Relaxed surfaces of SrCoSi (P4/nmm)

Miller indices refer to the conventional cell with roughly a = 4.1 Å, c = 7.3 Å. A slab's termination, or an adsorbate's site, needn't be the most stable one. Unless it was free, the lattice is the bulk crystal's, which may come from another functional.

A (001) slab (2 Co, 2 Si and 2 Sr atoms), relaxed in RPBE:
6
Lattice="3.8912 0 0 0 3.8912 0 0 0 20.9285" pbc="T T F"
Sr 0.973 0.973 7.744
Si 2.918 2.918 9.283
Co 2.918 0.973 10.464
Co 0.973 2.918 10.464
Si 0.973 0.973 11.646
Sr 2.918 2.918 13.184

A (001) slab with Cl added as an adsorbate (1 Cl, 8 Co, 8 Si and 8 Sr atoms), relaxed in RPBE with the first 16 atoms held:
25
Lattice="7.7825 0 0 0 7.7825 0 0 0 20.9285" pbc="T T F"
Sr 0.973 0.973 6.494
Sr 4.864 0.973 6.494
Sr 0.973 4.864 6.494
Sr 4.864 4.864 6.494
Si 2.918 2.918 8.033
Si 6.81 2.918 8.033
Si 2.918 6.81 8.033
Si 6.81 6.81 8.033
Co 2.918 0.973 9.214
Co 6.81 0.973 9.214
Co 0.973 2.918 9.214
Co 4.864 2.918 9.214
Co 2.918 4.864 9.214
Co 6.81 4.864 9.214
Co 0.973 6.81 9.214
Co 4.864 6.81 9.214
Si 0.973 0.973 10.27
Si 4.864 0.973 10.415
Si 0.973 4.864 10.415
Si 4.864 4.864 10.418
Sr 2.89 2.89 11.957
Sr 6.838 2.89 11.957
Sr 2.89 6.839 11.957
Sr 6.838 6.838 11.957
Cl 0.974 0.973 13.76

A (001) slab with Cl added as an adsorbate (1 Cl, 8 Co, 8 Si and 8 Sr atoms), relaxed in RPBE with the first 16 atoms held:
25
Lattice="7.7825 0 0 0 7.7825 0 0 0 20.9285" pbc="T T F"
Sr 0.973 0.973 6.494
Sr 4.864 0.973 6.494
Sr 0.973 4.864 6.494
Sr 4.864 4.864 6.494
Si 2.918 2.918 8.033
Si 6.81 2.918 8.033
Si 2.918 6.81 8.033
Si 6.81 6.81 8.033
Co 2.918 0.973 9.214
Co 6.81 0.973 9.214
Co 0.973 2.918 9.214
Co 4.864 2.918 9.214
Co 2.918 4.864 9.214
Co 6.81 4.864 9.214
Co 0.973 6.81 9.214
Co 4.864 6.81 9.214
Si 0.973 0.978 10.374
Si 4.864 0.963 10.412
Si 0.973 4.859 10.384
Si 4.864 4.874 10.413
Sr 2.935 2.917 11.887
Sr 6.793 2.917 11.887
Sr 2.871 6.811 12.017
Sr 6.857 6.811 12.017
Cl 0.973 6.93 14.218

A (001) slab with Cl added as an adsorbate (1 Cl, 8 Co, 8 Si and 8 Sr atoms), relaxed in RPBE with the first 16 atoms held:
25
Lattice="7.7825 0 0 0 7.7825 0 0 0 20.9285" pbc="T T F"
Sr 0.973 0.973 6.494
Sr 4.864 0.973 6.494
Sr 0.973 4.864 6.494
Sr 4.864 4.864 6.494
Si 2.918 2.918 8.033
Si 6.81 2.918 8.033
Si 2.918 6.81 8.033
Si 6.81 6.81 8.033
Co 2.918 0.973 9.214
Co 6.81 0.973 9.214
Co 0.973 2.918 9.214
Co 4.864 2.918 9.214
Co 2.918 4.864 9.214
Co 6.81 4.864 9.214
Co 0.973 6.81 9.214
Co 4.864 6.81 9.214
Si 0.97 0.97 10.402
Si 4.867 0.97 10.402
Si 0.97 4.867 10.402
Si 4.867 4.867 10.402
Sr 6.81 2.918 11.943
Sr 2.918 6.81 11.943
Sr 6.81 6.81 11.88
Sr 2.918 2.918 11.967
Cl 2.918 2.918 14.684

A (001) slab with OH added as an adsorbate (8 Co, 1 H, 1 O, 8 Si and 8 Sr atoms), relaxed in RPBE with the first 16 atoms held:
26
Lattice="7.7825 0 0 0 7.7825 0 0 0 20.9285" pbc="T T F"
Sr 0.973 0.973 6.494
Sr 4.864 0.973 6.494
Sr 0.973 4.864 6.494
Sr 4.864 4.864 6.494
Si 2.918 2.918 8.033
Si 6.81 2.918 8.033
Si 2.918 6.81 8.033
Si 6.81 6.81 8.033
Co 2.918 0.973 9.214
Co 6.81 0.973 9.214
Co 0.973 2.918 9.214
Co 4.864 2.918 9.214
Co 2.918 4.864 9.214
Co 6.81 4.864 9.214
Co 0.973 6.81 9.214
Co 4.864 6.81 9.214
Si 0.973 0.978 10.37
Si 4.864 0.958 10.408
Si 0.973 4.859 10.37
Si 4.864 4.879 10.408
Sr 2.944 2.918 11.887
Sr 6.784 2.918 11.887
Sr 2.829 6.81 12.095
Sr 6.899 6.81 12.095
O 0.973 6.81 13.683
H 0.973 6.81 14.651

A (001) slab with OH added as an adsorbate (8 Co, 1 H, 1 O, 8 Si and 8 Sr atoms), relaxed in RPBE with the first 16 atoms held:
26
Lattice="7.7825 0 0 0 7.7825 0 0 0 20.9285" pbc="T T F"
Sr 0.973 0.973 6.494
Sr 4.864 0.973 6.494
Sr 0.973 4.864 6.494
Sr 4.864 4.864 6.494
Si 2.918 2.918 8.033
Si 6.81 2.918 8.033
Si 2.918 6.81 8.033
Si 6.81 6.81 8.033
Co 2.918 0.973 9.214
Co 6.81 0.973 9.214
Co 0.973 2.918 9.214
Co 4.864 2.918 9.214
Co 2.918 4.864 9.214
Co 6.81 4.864 9.214
Co 0.973 6.81 9.214
Co 4.864 6.81 9.214
Si 0.974 0.974 10.231
Si 4.864 0.971 10.415
Si 0.971 4.864 10.415
Si 4.865 4.865 10.421
Sr 6.875 2.846 11.998
Sr 2.863 2.863 11.98
Sr 2.846 6.875 11.998
Sr 6.88 6.88 12.01
O 0.895 0.895 13.186
H 0.898 0.898 14.164

A (001) slab (8 Co, 8 Si and 8 Sr atoms), relaxed in RPBE with the first 16 atoms held:
24
Lattice="7.7825 0 0 0 7.7825 0 0 0 20.9285" pbc="T T F"
Sr 0.973 0.973 6.494
Sr 4.864 0.973 6.494
Sr 0.973 4.864 6.494
Sr 4.864 4.864 6.494
Si 2.918 2.918 8.033
Si 6.81 2.918 8.033
Si 2.918 6.81 8.033
Si 6.81 6.81 8.033
Co 2.918 0.973 9.214
Co 6.81 0.973 9.214
Co 0.973 2.918 9.214
Co 4.864 2.918 9.214
Co 2.918 4.864 9.214
Co 6.81 4.864 9.214
Co 0.973 6.81 9.214
Co 4.864 6.81 9.214
Si 0.972 0.973 10.394
Si 4.864 0.973 10.394
Si 0.973 4.864 10.394
Si 4.864 4.864 10.394
Sr 2.918 2.919 11.943
Sr 6.81 2.919 11.941
Sr 2.918 6.809 11.943
Sr 6.81 6.809 11.941
